Relaxed point defects in Tc7AlNb6 (R-3)

Each is one defect in a periodic cell, named by the atoms that it adds and removes. Nearby atoms may have rearranged, and its site needn't be the most stable one. Unless it was free, the lattice is the bulk crystal's, which may come from another functional.

One Nb vacancy (Al4Nb23Tc28), relaxed in r2SCAN:
55
Lattice="5.905 -3.4092 -7.2835 0 6.8185 -7.2835 5.905 3.4092 7.2835" pbc="T T T"
Tc 5.892 3.448 -11.806
Tc 6.758 0.951 -10.02
Tc 3.38 3.929 -10.036
Tc 7.567 5.376 -10.036
Al 5.913 3.406 -9.092
Tc 5.051 5.859 -8.258
Tc 4.212 1.426 -8.186
Tc 8.457 2.916 -8.2
Nb 6.74 1.024 -7.327
Nb 3.421 3.875 -7.329
Nb 7.558 5.342 -7.334
Al 0.004 6.816 -7.282
Tc 5.907 3.408 -6.372
Tc 10.123 4.87 -6.371
Tc 2.543 6.328 -6.383
Nb 7.461 -1.472 -5.526
Nb 0.848 4.412 -5.503
Nb 9.386 7.356 -5.524
Nb 4.268 1.411 -5.444
Nb 8.403 2.951 -5.422
Nb 5.069 5.798 -5.417
Tc 6.716 0.923 -4.562
Tc 3.365 3.877 -4.564
Tc 7.63 5.397 -4.563
Nb 9.312 0.47 -3.689
Nb 1.654 1.923 -3.689
Al 5.904 3.412 -3.654
Nb 6.755 7.834 -3.696
Tc 5.063 -0.998 -3.601
Nb 10.161 4.902 -3.604
Nb 2.482 6.362 -3.607
Tc 4.205 1.433 -2.748
Tc 8.455 2.909 -2.74
Tc 5.06 5.867 -2.74
Nb 6.725 1.011 -1.869
Nb 3.417 3.888 -1.878
Nb 7.556 5.323 -1.873
Nb 2.496 -0.479 -1.786
Nb 4.26 8.3 -1.788
Nb 10.974 2.388 -1.704
Tc 9.249 0.491 -0.92
Tc 1.708 1.967 -0.916
Tc 5.9 3.402 -0.924
Tc 6.762 7.772 -0.919
Nb 4.237 1.49 0.043
Nb 8.398 2.929 0.037
Nb 5.068 5.795 0.046
Tc 6.749 0.952 0.894
Tc 3.337 3.904 0.919
Tc 7.61 5.359 0.909
Al 5.897 3.403 1.811
Tc 4.176 1.451 2.723
Tc 8.502 2.903 2.713
Tc 5.059 5.86 2.749
Tc 5.912 3.408 4.55

One Tc vacancy (Al4Nb24Tc27), relaxed in r2SCAN:
55
Lattice="5.905 -3.4092 -7.2835 0 6.8185 -7.2835 5.905 3.4092 7.2835" pbc="T T T"
Al 5.905 3.409 -14.563
Tc 6.753 0.951 -10.022
Tc 3.352 3.904 -10.022
Tc 7.61 5.373 -10.022
Al 5.905 3.409 -9.108
Tc 4.208 1.46 -8.199
Tc 8.442 2.914 -8.199
Tc 5.065 5.854 -8.199
Nb 6.743 1.015 -7.312
Nb 3.412 3.88 -7.312
Nb 7.56 5.333 -7.312
Tc 5.057 -0.951 -6.366
Tc 5.905 3.409 -6.37
Tc 10.105 4.855 -6.366
Tc 2.553 6.324 -6.366
Nb 7.525 -1.524 -5.494
Nb 0.822 4.473 -5.494
Nb 9.368 7.279 -5.494
Nb 4.25 1.488 -5.413
Nb 8.396 2.936 -5.413
Nb 5.069 5.803 -5.413
Tc 6.756 0.948 -4.55
Tc 3.348 3.903 -4.55
Tc 7.611 5.377 -4.55
Nb 9.319 0.473 -3.691
Nb 1.655 1.921 -3.691
Nb 6.741 7.834 -3.691
Nb 5.083 -1.064 -3.611
Al 5.905 3.409 -3.638
Nb 10.19 4.934 -3.611
Nb 2.442 6.358 -3.611
Tc 4.207 1.431 -2.733
Tc 8.467 2.928 -2.733
Tc 5.04 5.869 -2.733
Nb 6.739 1.014 -1.868
Nb 3.414 3.885 -1.868
Nb 7.562 5.329 -1.868
Nb 2.493 -0.471 -1.792
Nb 10.971 2.395 -1.792
Nb 4.25 8.304 -1.792
Tc 9.273 0.495 -0.905
Tc 1.697 1.95 -0.905
Tc 5.905 3.409 -0.91
Tc 6.745 7.783 -0.905
Nb 4.248 1.49 0.047
Nb 8.396 2.934 0.047
Nb 5.071 5.804 0.047
Tc 6.77 0.95 0.912
Tc 3.343 3.89 0.912
Tc 7.603 5.388 0.912
Al 5.905 3.409 1.817
Tc 4.199 1.442 2.729
Tc 8.462 2.916 2.729
Tc 5.054 5.87 2.729
Tc 5.905 3.409 4.549

One Al vacancy (Al3Nb24Tc28), relaxed in r2SCAN:
55
Lattice="5.905 -3.4092 -7.2835 0 6.8185 -7.2835 5.905 3.4092 7.2835" pbc="T T T"
Tc 5.896 3.404 -11.864
Tc 6.74 0.945 -10.015
Tc 3.35 3.895 -10.037
Tc 7.6 5.372 -10.01
Al 5.895 3.401 -9.092
Tc 4.198 1.431 -8.196
Tc 8.456 2.923 -8.187
Tc 5.041 5.863 -8.189
Nb 6.729 1.014 -7.33
Nb 3.412 3.879 -7.327
Nb 7.57 5.334 -7.331
Tc 0.015 6.81 -7.278
Tc 5.062 -1.012 -6.395
Tc 5.904 3.413 -6.374
Tc 10.13 4.903 -6.396
Tc 2.484 6.332 -6.388
Nb 9.286 7.291 -5.555
Nb 7.584 -1.457 -5.482
Nb 0.847 4.381 -5.473
Nb 4.244 1.489 -5.42
Nb 8.385 2.927 -5.432
Nb 5.075 5.799 -5.416
Tc 6.738 0.95 -4.559
Tc 3.352 3.911 -4.561
Tc 7.606 5.367 -4.564
Nb 9.318 0.478 -3.661
Nb 1.646 1.915 -3.675
Nb 6.738 7.833 -3.675
Nb 5.065 -1.022 -3.609
Al 5.9 3.405 -3.64
Nb 10.149 4.9 -3.608
Nb 2.485 6.347 -3.605
Tc 4.211 1.452 -2.726
Tc 8.446 2.899 -2.725
Tc 5.052 5.877 -2.724
Nb 3.414 3.886 -1.863
Nb 7.553 5.329 -1.866
Nb 2.538 -0.481 -1.813
Nb 6.784 0.997 -1.842
Nb 10.925 2.37 -1.78
Nb 4.214 8.341 -1.783
Tc 1.68 1.932 -0.908
Tc 5.902 3.408 -0.915
Tc 6.738 7.8 -0.912
Nb 4.245 1.491 0.033
Nb 8.393 2.921 0.029
Nb 5.066 5.8 0.034
Tc 6.768 0.953 0.901
Tc 3.345 3.895 0.914
Tc 7.605 5.367 0.904
Al 5.899 3.414 1.807
Tc 4.196 1.441 2.73
Tc 8.454 2.919 2.728
Tc 5.041 5.859 2.731
Tc 5.889 3.408 4.595
